Relaxed structures: Cc Cu2GeS3(010) on P-1 In4Sn3O12(001)

2 cells of Cu2GeS3(010) on 2 of In4Sn3O12(001), with [100] along [010]; the film is strained by +0.7% and −2.3% in the plane and +0.7% along its normal. The learned potential PET-MAD placed the film on the substrate, for up to three pairs of terminations. DFT then relaxed up to 6 Å on each side of the interface, with the rest of the substrate held and the rest of the film rigid, and the same atoms of each slab alone.

The interface (32 Cu, 16 Ge, 32 In, 96 O, 48 S and 24 Sn atoms), relaxed in r2SCAN+rVV10:
248
Lattice="-1.011 6.1835 0 -12.3552 0 0 0 0 60.48" pbc="T T F"
O -7.908 5.146 7.246
O -1.73 5.146 7.246
O -10.549 0.513 7.501
O -4.371 0.513 7.501
In -9.637 5.996 7.634
In -3.459 5.996 7.634
O -8.449 2.102 8.047
O -2.271 2.102 8.047
Sn -10.434 2.302 8.422
Sn -4.256 2.302 8.422
O -10.886 4.237 8.572
O -4.708 4.237 8.572
In -12.871 5.463 8.863
In -6.693 5.463 8.863
O -11.987 1.51 9.442
O -5.81 1.51 9.442
O -9.058 6.157 9.716
O -2.88 6.157 9.716
Sn -7.702 1.959 9.961
Sn -1.524 1.959 9.961
O -7.365 3.924 10.315
O -1.188 3.924 10.315
O -9.685 2.463 10.422
O -3.507 2.463 10.422
In -10.014 4.613 10.716
In -3.836 4.613 10.716
O -11.844 5.729 10.932
O -5.666 5.729 10.932
In -11.041 1.469 11.784
In -4.863 1.469 11.784
O -7.017 1.75 11.894
O -0.84 1.75 11.894
Sn -12.975 4.428 12.255
Sn -6.798 4.428 12.255
O -11.133 3.585 12.421
O -4.955 3.585 12.421
O -8.795 5.096 12.375
O -2.617 5.096 12.375
O -11.831 0.026 13.419
O -5.653 0.026 13.419
O -9.492 1.538 13.373
O -3.315 1.538 13.373
Sn -7.66 0.689 13.521
Sn -1.483 0.689 13.521
O -7.43 3.447 13.967
O -1.252 3.447 13.967
In -9.604 3.617 14.03
In -3.426 3.617 14.03
O -9.826 5.559 14.801
O -3.649 5.559 14.801
In -10.676 0.572 15.113
In -4.499 0.572 15.113
O -7.05 1.214 15.447
O -0.872 1.214 15.447
O -10.948 2.712 15.378
O -4.77 2.712 15.378
Sn -12.858 3.192 15.887
Sn -6.68 3.192 15.887
O -12.632 5.202 16.266
O -6.454 5.202 16.266
O -8.615 3.563 16.512
O -2.437 3.563 16.512
In -8.811 5.768 16.701
In -2.633 5.768 16.701
O -9.643 0.825 17.02
O -3.465 0.825 17.02
Sn -9.952 2.673 17.826
Sn -3.774 2.673 17.826
O -12.04 2.927 17.773
O -5.862 2.927 17.773
In -11.936 5.586 18.309
In -5.759 5.586 18.309
O -6.827 0.025 18.49
O -0.65 0.025 18.49
O -10.047 4.69 18.486
O -3.869 4.69 18.486
O -10.704 1.329 19.383
O -4.527 1.329 19.383
O -8.496 2.848 19.387
O -2.318 2.848 19.387
In -6.606 1.951 19.564
In -0.429 1.951 19.564
Sn -8.591 4.865 20.046
Sn -2.413 4.865 20.046
O -12.68 4.611 20.1
O -6.503 4.611 20.1
O -7.889 0.529 20.852
O -1.711 0.529 20.852
In -9.732 1.77 21.172
In -3.554 1.77 21.172
O -9.928 3.975 21.36
O -3.75 3.975 21.36
O -12.088 2.336 21.607
O -5.911 2.336 21.607
Sn -11.863 4.346 21.985
Sn -5.685 4.346 21.985
O -10.482 0.14 22.426
O -4.304 0.14 22.426
O -7.595 4.826 22.495
O -1.417 4.826 22.495
In -6.855 0.782 22.76
In -0.678 0.782 22.76
O -8.716 1.979 23.072
O -2.539 1.979 23.072
In -8.939 3.92 23.842
In -2.761 3.92 23.842
O -11.113 4.09 23.906
O -4.935 4.09 23.906
Sn -9.871 0.665 24.352
Sn -3.694 0.665 24.352
O -11.879 1.328 24.454
O -5.701 1.328 24.454
O -9.05 6 24.499
O -2.873 6 24.499
O -9.787 2.433 25.518
O -3.571 2.446 25.504
O -7.43 3.937 25.459
O -1.249 3.97 25.493
Sn -11.784 3.105 25.614
Sn -5.583 3.111 25.585
O -5.308 5.803 25.948
O -11.506 5.834 26.047
In -7.492 6.031 26.07
In -1.34 6.064 26.092
O -6.773 1.786 26.901
O -0.587 1.806 26.929
In -8.604 2.881 27.179
In -2.44 2.993 27.223
O -8.919 5.052 27.417
O -5.003 3.643 27.504
O -2.705 5.185 27.472
O -11.204 3.571 27.612
Sn -4.641 5.625 27.886
Sn -10.846 5.55 27.988
O -6.592 5.89 28.182
O -3.582 1.491 28.266
O -9.635 1.437 28.407
O -12.744 5.893 28.492
In -5.696 2.053 28.812
In -11.809 1.919 28.855
O -7.664 3.188 29.229
O -1.774 3.354 29.284
Sn -7.995 5.138 29.369
Sn -1.988 5.293 29.645
O -9.932 5.369 29.816
O -3.983 5.594 29.807
O -0.861 1.097 30.096
O -6.721 0.737 30.217
In -2.844 1.678 30.299
In -8.699 1.425 30.414
O -4.694 2.857 30.605
O -10.617 1.056 31.095
S -11.01 3.99 32.193
Ge -5.319 2.497 32.258
S -1.75 5.322 32.261
S -4.271 0.523 32.371
S -7.6 2.545 32.436
Ge -11.931 6.032 32.355
Cu -2.136 0.773 32.932
Cu -8.979 4.245 32.928
S -4.673 3.74 34.034
Cu -11.407 2.916 34.139
Cu -2.483 4.277 34.16
S -10.412 0.868 34.264
Cu -8.211 1.329 34.259
S -1.295 2.35 34.27
S -8.002 5.6 34.359
Cu -5.728 5.712 34.374
Cu -5.292 2.835 36.038
S -4.131 0.853 36.125
Ge -1.797 1.185 36.082
S -7.517 2.376 36.144
S -10.834 3.97 36.114
Ge -8.52 4.321 36.094
S -1.883 5.373 36.071
Cu -12.031 5.892 36.1
S -10.374 0.793 37.996
Cu -8.152 1.273 38.011
S -1.299 2.413 37.979
Ge -11.337 2.755 38.029
S -4.702 3.885 37.996
Cu -2.48 4.365 38.011
S -7.982 5.504 37.979
Ge -5.665 5.847 38.029
S -4.176 0.833 39.832
Cu -1.954 1.252 39.832
S -10.859 3.924 39.832
Cu -8.637 4.343 39.832
S -7.518 2.377 39.891
Cu -5.294 2.798 39.893
S -1.846 5.469 39.891
Cu -11.977 5.89 39.893
S -10.314 0.869 41.745
Ge -7.995 1.208 41.692
S -1.359 2.337 41.727
Cu -11.492 2.821 41.71
S -4.642 3.961 41.745
Ge -2.323 4.3 41.692
S -8.042 5.429 41.727
Cu -5.82 5.913 41.71
S -4.196 0.793 43.617
Cu -1.974 1.273 43.632
S -7.476 2.413 43.6
S -10.879 3.885 43.617
Cu -8.657 4.365 43.632
S -1.804 5.504 43.6
Ge -5.159 2.755 43.65
Ge -11.842 5.847 43.65
S -10.354 0.833 45.453
Cu -8.131 1.252 45.453
S -1.34 2.377 45.512
Cu -11.472 2.798 45.514
S -4.682 3.924 45.453
Cu -2.459 4.343 45.453
S -8.023 5.469 45.512
Cu -5.8 5.89 45.514
Ge -1.817 1.208 47.314
S -7.536 2.337 47.348
Cu -5.314 2.821 47.331
Ge -8.5 4.3 47.314
S -1.864 5.429 47.348
Cu -11.998 5.913 47.331
S -4.136 0.869 47.366
S -10.819 3.961 47.366
S -10.387 0.785 49.245
Cu -8.165 1.268 49.242
S -1.298 2.402 49.23
S -4.715 3.876 49.245
Cu -2.493 4.359 49.242
S -7.981 5.494 49.23
Ge -11.334 2.764 49.267
Ge -5.662 5.855 49.267
S -4.178 0.852 51.061
Cu -1.916 1.275 51.148
S -10.862 3.943 51.061
Cu -8.599 4.367 51.148
S -7.51 2.348 51.152
Cu -5.268 2.873 51.228
S -1.838 5.44 51.152
Cu -11.951 5.964 51.228
Cu -11.639 2.354 52.413
Cu -5.967 5.446 52.413
Ge -8.287 0.847 52.531
Ge -2.615 3.938 52.531
S -10.325 0.757 53.228
S -1.382 2.284 53.153
S -4.653 3.848 53.228
S -8.065 5.376 53.153

The strained slab of Cc Cu2GeS3(010) alone (32 Cu, 16 Ge and 48 S atoms), relaxed in r2SCAN+rVV10:
96
Lattice="-1.011 6.1835 0 -12.3552 0 0 0 0 34.56" pbc="T T F"
S -7.501 2.29 6.726
S -1.829 5.382 6.726
S -4.2 0.736 6.795
S -10.883 3.827 6.795
Cu -2.111 0.8 7.524
Ge -5.465 2.358 7.474
Cu -8.795 3.891 7.524
Ge -12.149 5.45 7.473
Cu -8.109 1.324 8.71
Cu -2.437 4.416 8.71
S -10.354 0.819 8.806
Cu -11.47 2.83 8.768
S -4.682 3.911 8.806
Cu -5.798 5.922 8.768
S -1.36 2.394 8.894
S -8.043 5.486 8.894
S -4.145 0.854 10.719
Ge -1.821 1.21 10.69
S -7.557 2.323 10.707
Cu -5.334 2.816 10.7
S -10.828 3.946 10.719
Ge -8.504 4.302 10.69
S -1.884 5.415 10.707
Cu -12.017 5.907 10.7
S -10.388 0.793 12.606
Cu -8.166 1.273 12.62
S -1.313 2.412 12.588
Ge -11.351 2.755 12.639
S -4.716 3.885 12.606
Cu -2.494 4.365 12.62
S -7.996 5.504 12.588
Ge -5.679 5.846 12.639
S -4.19 0.833 14.441
Cu -1.968 1.251 14.441
S -10.873 3.924 14.441
Cu -8.651 4.343 14.441
S -7.532 2.377 14.5
Cu -5.308 2.798 14.502
S -1.86 5.469 14.5
Cu -11.992 5.89 14.502
Ge -8.009 1.208 16.302
S -1.373 2.337 16.336
Cu -11.506 2.821 16.319
Ge -2.337 4.3 16.302
S -8.056 5.429 16.336
Cu -5.834 5.913 16.319
S -10.328 0.869 16.355
S -4.656 3.961 16.355
S -4.21 0.793 18.227
Cu -1.988 1.273 18.241
S -7.49 2.412 18.209
S -10.893 3.885 18.227
Cu -8.671 4.365 18.241
S -1.818 5.504 18.209
Ge -5.173 2.755 18.26
Ge -11.857 5.846 18.26
S -10.368 0.833 20.062
Cu -8.145 1.251 20.062
S -1.354 2.377 20.121
Cu -11.486 2.798 20.124
S -4.696 3.924 20.062
Cu -2.473 4.343 20.062
S -8.037 5.469 20.121
Cu -5.814 5.89 20.124
Ge -1.831 1.208 21.923
Cu -5.329 2.821 21.94
Ge -8.514 4.3 21.923
Cu -12.012 5.913 21.94
S -4.15 0.869 21.976
S -7.55 2.337 21.957
S -10.834 3.961 21.976
S -1.878 5.429 21.957
S -1.312 2.402 23.84
S -7.995 5.494 23.84
S -10.401 0.784 23.855
Cu -8.179 1.268 23.851
Ge -11.348 2.764 23.877
S -4.729 3.876 23.855
Cu -2.507 4.359 23.851
Ge -5.676 5.855 23.877
S -4.193 0.851 25.67
S -10.876 3.943 25.67
Cu -1.93 1.275 25.757
S -7.524 2.348 25.762
Cu -5.282 2.873 25.837
Cu -8.613 4.367 25.757
S -1.852 5.44 25.762
Cu -11.965 5.964 25.837
Cu -11.653 2.354 27.022
Cu -5.981 5.446 27.022
Ge -8.301 0.846 27.141
Ge -2.629 3.938 27.141
S -10.339 0.757 27.837
S -1.396 2.284 27.763
S -4.667 3.848 27.837
S -8.079 5.376 27.763

The interface (32 Cu, 16 Ge, 32 In, 96 O, 48 S and 24 Sn atoms), relaxed in r2SCAN+rVV10:
248
Lattice="-1.011 6.1835 0 -12.3552 0 0 0 0 60.48" pbc="T T F"
O -12.134 0.258 7.362
O -5.957 0.258 7.362
O -9.467 1.635 7.493
O -3.29 1.635 7.493
Sn -7.613 1.059 7.896
Sn -1.435 1.059 7.896
O -7.353 3.173 8.093
O -1.175 3.173 8.093
In -9.416 3.551 8.4
In -3.239 3.551 8.4
O -9.763 5.561 8.703
O -3.585 5.561 8.703
In -10.771 0.534 8.936
In -4.594 0.534 8.936
O -10.947 2.676 9.494
O -4.769 2.676 9.494
O -7.054 1.22 9.864
O -0.876 1.22 9.864
Sn -12.81 3.22 10.025
Sn -6.633 3.22 10.025
O -12.556 5.202 10.263
O -6.379 5.202 10.263
O -8.636 3.621 10.584
O -2.459 3.621 10.584
In -8.941 5.779 10.843
In -2.764 5.779 10.843
O -9.719 0.814 11.032
O -3.541 0.814 11.032
Sn -9.963 2.646 11.903
Sn -3.785 2.646 11.903
O -12.031 3.021 11.915
O -5.853 3.021 11.915
In -11.96 5.579 12.344
In -5.782 5.579 12.344
O -6.827 0.025 12.561
O -0.65 0.025 12.561
O -10.047 4.69 12.557
O -3.869 4.69 12.557
O -10.704 1.329 13.454
O -4.527 1.329 13.454
O -8.496 2.848 13.458
O -2.318 2.848 13.458
In -6.606 1.951 13.635
In -0.429 1.951 13.635
Sn -8.591 4.865 14.117
Sn -2.413 4.865 14.117
O -12.68 4.611 14.17
O -6.503 4.611 14.17
O -7.889 0.529 14.923
O -1.711 0.529 14.923
In -9.732 1.77 15.242
In -3.554 1.77 15.242
O -9.928 3.975 15.431
O -3.75 3.975 15.431
O -12.088 2.336 15.678
O -5.911 2.336 15.678
Sn -11.863 4.346 16.056
Sn -5.685 4.346 16.056
O -10.482 0.14 16.496
O -4.304 0.14 16.496
O -7.595 4.826 16.565
O -1.417 4.826 16.565
In -6.855 0.782 16.831
In -0.678 0.782 16.831
O -8.716 1.979 17.143
O -2.539 1.979 17.143
In -8.939 3.92 17.913
In -2.761 3.92 17.913
O -11.113 4.09 17.977
O -4.935 4.09 17.977
Sn -9.871 0.665 18.422
Sn -3.694 0.665 18.422
O -11.879 1.328 18.524
O -5.701 1.328 18.524
O -9.05 6 18.57
O -2.873 6 18.57
O -7.41 3.953 19.522
O -1.232 3.953 19.522
O -9.748 2.441 19.568
O -3.57 2.441 19.568
Sn -11.755 3.104 19.67
Sn -5.578 3.104 19.67
O -11.525 5.862 20.116
O -5.347 5.862 20.116
In -7.521 6.032 20.179
In -1.343 6.032 20.179
O -6.732 1.79 20.95
O -0.555 1.79 20.95
In -8.593 2.986 21.262
In -2.416 2.986 21.262
O -8.865 5.126 21.527
O -2.688 5.126 21.527
O -11.144 3.628 21.596
O -4.967 3.628 21.596
Sn -10.775 5.607 22.036
Sn -4.597 5.607 22.036
O -9.538 1.433 22.415
O -3.36 1.433 22.415
O -12.71 5.978 22.661
O -6.532 5.978 22.661
In -11.895 1.999 22.85
In -5.717 1.999 22.85
O -7.56 3.239 23.169
O -1.382 3.239 23.169
O -9.957 5.342 23.922
O -3.78 5.342 23.922
Sn -7.869 5.087 23.975
Sn -1.692 5.087 23.975
In -8.843 1.818 24.457
In -2.665 1.818 24.457
O -6.953 0.921 24.635
O -0.776 0.921 24.635
O -10.922 2.44 24.639
O -4.745 2.44 24.639
O -2.435 3.732 25.542
O -8.664 3.759 25.523
O -6.402 5.236 25.531
O -12.628 5.26 25.574
In -4.496 4.356 25.687
In -10.723 4.382 25.75
O -3.351 0.778 26.145
O -9.621 0.759 26.217
Sn -11.69 1.131 26.175
Sn -5.454 1.075 26.211
O -5.725 2.934 27.026
O -12.017 2.95 27.063
In -7.531 4.134 27.21
In -1.477 4.211 27.33
O -6.882 0.093 27.462
O -0.642 0.273 27.556
O -3.815 4.765 27.729
O -10.144 4.735 27.895
Sn -2.611 0.573 28.047
Sn -8.824 0.543 28.1
O -4.565 0.921 28.334
O -8.374 2.544 28.281
O -2.475 2.603 28.546
O -10.665 1.107 28.678
In -4.633 3.213 28.951
In -11.011 3.231 29.08
O -6.616 4.29 29.268
O -13.045 4.454 29.328
In -5.938 0.082 29.632
In -12.135 0.292 29.868
O -1.98 0.488 30.013
O -7.939 0.559 29.984
Sn -7.633 2.63 30.182
O -5.692 2.016 30.434
O -12.273 2.33 30.547
Sn -1.798 2.966 30.478
O -3.499 4.212 30.7
O -9.56 2.904 30.752
Ge -3.384 5.76 31.71
S -3.239 1.707 32.256
S -1.239 6.044 32.315
S -7.186 3.674 32.418
S -10.426 5.31 32.355
Ge -9.431 3.416 32.493
Cu -5.483 1.895 32.61
Cu -12.324 4.366 32.908
S -4.068 4.897 33.862
S -6.375 0.433 34.099
Cu -12.04 1.204 34.065
S -9.915 1.97 34.094
Cu -3.2 2.877 34.175
Cu -8.612 0.114 34.25
Cu -6.22 4.663 34.305
S -0.902 3.089 34.37
Cu -3.51 5.898 35.843
S -0.277 0.233 36.035
Ge -5.986 1.501 35.997
Cu -9.19 2.962 35.999
S -6.977 3.463 36.031
Ge -12.625 4.484 35.977
S -10.289 4.955 36.001
S -3.671 1.714 36.057
S -6.483 0.24 37.881
Cu -11.985 1.38 37.913
S -9.763 1.86 37.898
Ge -3.128 2.99 37.931
S -0.811 3.332 37.881
Cu -6.313 4.471 37.913
S -4.091 4.952 37.898
Ge -9.811 6.082 37.931
Cu -5.828 1.401 39.734
S -3.605 1.82 39.734
Cu -12.511 4.493 39.734
S -10.289 4.912 39.734
S -0.264 0.275 39.793
Cu -9.17 2.946 39.795
S -6.947 3.367 39.793
Cu -3.498 6.038 39.795
S -6.423 0.315 41.629
Ge -12.142 1.445 41.595
S -9.823 1.784 41.648
Cu -2.973 2.923 41.612
S -0.751 3.407 41.629
Ge -6.47 4.537 41.595
S -4.151 4.875 41.648
Cu -9.656 6.015 41.612
S -0.305 0.24 43.502
Cu -5.807 1.38 43.534
S -3.586 1.86 43.52
S -6.989 3.332 43.502
Cu -12.49 4.471 43.534
S -10.269 4.952 43.52
Ge -9.305 2.99 43.553
Ge -3.633 6.082 43.553
S -6.442 0.275 45.414
Cu -12.006 1.401 45.355
S -9.783 1.82 45.355
Cu -2.993 2.946 45.416
S -0.769 3.367 45.414
Cu -6.333 4.493 45.355
S -4.111 4.912 45.355
Cu -9.676 6.038 45.416
Ge -5.965 1.445 47.216
Cu -9.15 2.923 47.233
Ge -12.648 4.537 47.216
Cu -3.478 6.015 47.233
S -0.245 0.315 47.25
S -3.645 1.784 47.269
S -6.928 3.407 47.25
S -10.328 4.875 47.269
S -6.484 0.251 49.133
Cu -11.972 1.385 49.144
S -9.75 1.868 49.148
S -0.812 3.342 49.133
Cu -6.3 4.477 49.144
S -4.077 4.96 49.148
Ge -3.131 2.981 49.17
Ge -9.813 6.073 49.17
Cu -5.866 1.378 51.05
S -3.603 1.801 50.963
Cu -12.549 4.47 51.05
S -10.286 4.893 50.963
S -0.272 0.304 51.055
Cu -9.197 2.872 51.13
S -6.955 3.396 51.055
Cu -3.525 5.964 51.13
Cu -8.498 0.298 52.315
Cu -2.825 3.39 52.315
Ge -11.85 1.806 52.434
Ge -6.178 4.898 52.434
S -6.4 0.369 53.056
S -9.811 1.896 53.13
S -0.728 3.46 53.056
S -4.139 4.988 53.13

The interface (32 Cu, 16 Ge, 32 In, 96 O, 48 S and 24 Sn atoms), relaxed in r2SCAN+rVV10:
248
Lattice="-1.011 6.1835 0 -12.3552 0 0 0 0 60.48" pbc="T T F"
O -8.247 0.141 6.911
O -2.07 0.141 6.911
Sn -8.162 1.909 7.657
Sn -1.984 1.909 7.657
O -10.046 2.599 7.685
O -3.868 2.599 7.685
O -7.559 3.777 7.806
O -1.381 3.777 7.806
In -9.957 4.721 8.088
In -3.779 4.721 8.088
O -11.799 5.727 8.466
O -5.621 5.727 8.466
In -11.055 1.475 9.251
In -4.878 1.475 9.251
O -7.025 1.602 9.291
O -0.847 1.602 9.291
Sn -12.955 4.452 9.648
Sn -6.777 4.452 9.648
O -8.795 5.099 9.816
O -2.618 5.099 9.816
O -11.161 3.542 9.911
O -4.983 3.542 9.911
O -9.461 1.539 10.768
O -3.283 1.539 10.768
O -11.831 0.039 10.877
O -5.654 0.039 10.877
Sn -7.656 0.647 11.003
Sn -1.478 0.647 11.003
O -7.441 3.483 11.402
O -1.264 3.483 11.402
In -9.606 3.615 11.457
In -3.429 3.615 11.457
O -9.839 5.556 12.251
O -3.661 5.556 12.251
In -10.676 0.572 12.556
In -4.499 0.572 12.556
O -10.948 2.712 12.822
O -4.77 2.712 12.822
O -7.05 1.214 12.891
O -0.872 1.214 12.891
Sn -12.858 3.192 13.331
Sn -6.68 3.192 13.331
O -12.632 5.202 13.709
O -6.454 5.202 13.709
O -8.615 3.563 13.956
O -2.437 3.563 13.956
In -8.811 5.768 14.145
In -2.633 5.768 14.145
O -9.643 0.825 14.464
O -3.465 0.825 14.464
O -12.04 2.927 15.217
O -5.862 2.927 15.217
Sn -9.952 2.673 15.27
Sn -3.774 2.673 15.27
In -11.936 5.586 15.752
In -5.759 5.586 15.752
O -6.827 0.025 15.933
O -0.65 0.025 15.933
O -10.047 4.69 15.929
O -3.869 4.69 15.929
O -10.704 1.329 16.826
O -4.527 1.329 16.826
O -8.496 2.848 16.83
O -2.318 2.848 16.83
In -6.606 1.951 17.008
In -0.429 1.951 17.008
O -12.68 4.611 17.543
O -6.503 4.611 17.543
Sn -8.591 4.865 17.49
Sn -2.413 4.865 17.49
O -7.889 0.529 18.296
O -1.711 0.529 18.296
In -9.732 1.77 18.615
In -3.554 1.77 18.615
O -9.928 3.975 18.804
O -3.75 3.975 18.804
O -12.088 2.336 19.05
O -5.911 2.336 19.05
Sn -11.863 4.346 19.429
Sn -5.685 4.346 19.429
O -10.482 0.14 19.869
O -4.304 0.14 19.869
O -7.595 4.826 19.938
O -1.417 4.826 19.938
In -6.855 0.782 20.203
In -0.678 0.782 20.203
O -8.716 1.979 20.515
O -2.539 1.979 20.515
In -8.939 3.92 21.286
In -2.761 3.92 21.286
O -11.113 4.09 21.349
O -4.935 4.09 21.349
Sn -9.871 0.665 21.795
Sn -3.694 0.665 21.795
O -11.879 1.328 21.897
O -5.701 1.328 21.897
O -9.05 6 21.943
O -2.873 6 21.943
O -9.748 2.441 22.941
O -3.57 2.441 22.941
O -7.41 3.953 22.895
O -1.232 3.953 22.895
Sn -11.755 3.104 23.043
Sn -5.578 3.104 23.043
O -11.525 5.862 23.489
O -5.347 5.862 23.489
In -7.521 6.032 23.552
In -1.343 6.032 23.552
O -6.732 1.79 24.322
O -0.555 1.79 24.322
In -8.593 2.986 24.634
In -2.416 2.986 24.634
O -8.865 5.126 24.9
O -2.688 5.126 24.9
O -11.144 3.628 24.969
O -4.967 3.628 24.969
Sn -10.773 5.623 25.379
Sn -4.62 5.613 25.407
O -9.481 1.411 25.81
O -3.36 1.417 25.851
O -12.722 6.025 25.956
O -6.543 6.001 26.07
In -11.9 2.03 26.194
In -5.739 2.03 26.21
O -7.616 3.224 26.627
O -1.46 3.207 26.604
Sn -1.74 5.13 27.158
O -9.986 5.16 27.207
O -3.774 5.158 27.245
Sn -7.954 5.098 27.275
In -8.907 1.804 27.948
In -2.722 1.86 27.943
O -7.025 0.915 28.029
O -0.852 0.881 28.039
O -10.938 2.373 27.964
O -4.826 2.558 28.01
O -12.81 5.024 28.715
O -6.593 5.227 28.883
In -10.856 4.337 29.002
In -4.569 4.55 29.119
O -8.831 3.762 29.163
O -2.722 3.566 29.317
O -9.721 0.395 29.435
Sn -5.483 1.203 29.421
O -3.552 0.566 29.492
Sn -11.657 0.888 29.455
O -11.857 2.745 30.311
O -5.968 3.003 30.443
In -7.577 4.519 30.623
In -1.309 3.652 30.798
O -1.026 5.754 31.118
O -6.173 0.605 31.239
Ge -6.024 2.168 32.285
S -3.945 3.072 32.534
S -9.68 0.202 32.562
Ge -11.88 0.069 32.791
S -0.83 1.904 32.901
S -7.572 3.983 32.932
Cu -9.8 4.541 33.303
Cu -2.902 1.368 33.426
S -6.714 1.288 34.391
S -1.272 4.868 34.409
Cu -3.427 4.021 34.514
Cu -8.941 0.995 34.566
Cu -6.873 5.43 34.56
S -4.626 5.942 34.68
Cu -12.511 2.922 34.817
S -10.254 2.914 34.751
Cu -6.233 2.405 36.308
Ge -3.083 1.03 36.428
Cu -12.913 5.639 36.438
S -0.747 1.442 36.48
S -4.023 3.013 36.461
Ge -9.74 4.166 36.478
S -7.423 4.38 36.52
S -10.689 6.142 36.458
S -10.253 2.935 38.337
S -4.581 6.027 38.337
Cu -9.071 0.982 38.369
S -6.85 1.462 38.355
Ge -12.569 2.592 38.388
Cu -3.399 4.074 38.369
S -1.177 4.554 38.355
Ge -6.897 5.684 38.388
Cu -2.914 1.004 40.19
S -0.692 1.423 40.19
S -4.034 2.97 40.249
Cu -9.598 4.096 40.19
S -7.375 4.515 40.19
S -10.717 6.062 40.249
Cu -6.257 2.549 40.252
Cu -12.94 5.641 40.252
Ge -9.229 1.047 42.051
S -6.91 1.386 42.104
Cu -12.414 2.526 42.068
S -10.193 3.01 42.085
Ge -3.557 4.139 42.051
S -1.237 4.478 42.104
Cu -6.742 5.618 42.068
S -4.521 6.102 42.085
Cu -2.894 0.982 43.991
S -0.672 1.462 43.976
Ge -6.392 2.592 44.009
S -4.075 2.935 43.958
Cu -9.577 4.074 43.991
S -7.355 4.554 43.976
Ge -13.075 5.684 44.009
S -10.758 6.027 43.958
Cu -9.092 1.004 45.811
S -6.87 1.423 45.812
Cu -3.42 4.096 45.811
S -1.198 4.515 45.812
Cu -12.434 2.549 45.873
S -10.211 2.97 45.87
Cu -6.762 5.641 45.873
S -4.539 6.062 45.87
Ge -3.051 1.047 47.672
S -0.732 1.386 47.725
Cu -6.237 2.526 47.69
S -4.015 3.01 47.707
Ge -9.734 4.139 47.672
S -7.415 4.478 47.725
Cu -12.92 5.618 47.69
S -10.698 6.102 47.707
Cu -9.058 0.988 49.6
S -6.836 1.471 49.604
Ge -12.572 2.584 49.626
S -10.254 2.945 49.589
Cu -3.386 4.08 49.6
S -1.164 4.563 49.604
Ge -6.9 5.676 49.626
S -4.582 6.037 49.589
S -0.69 1.404 51.42
S -7.373 4.496 51.42
Cu -2.953 0.981 51.506
S -4.041 2.999 51.511
Cu -9.636 4.072 51.506
S -10.724 6.091 51.511
Cu -6.283 2.475 51.586
Cu -12.966 5.566 51.586
Cu -12.267 2.993 52.771
Cu -6.595 6.085 52.771
Ge -8.936 1.409 52.89
Ge -3.264 4.501 52.89
S -10.169 3.063 53.512
S -4.497 6.155 53.512
S -6.898 1.499 53.586
S -1.226 4.591 53.586
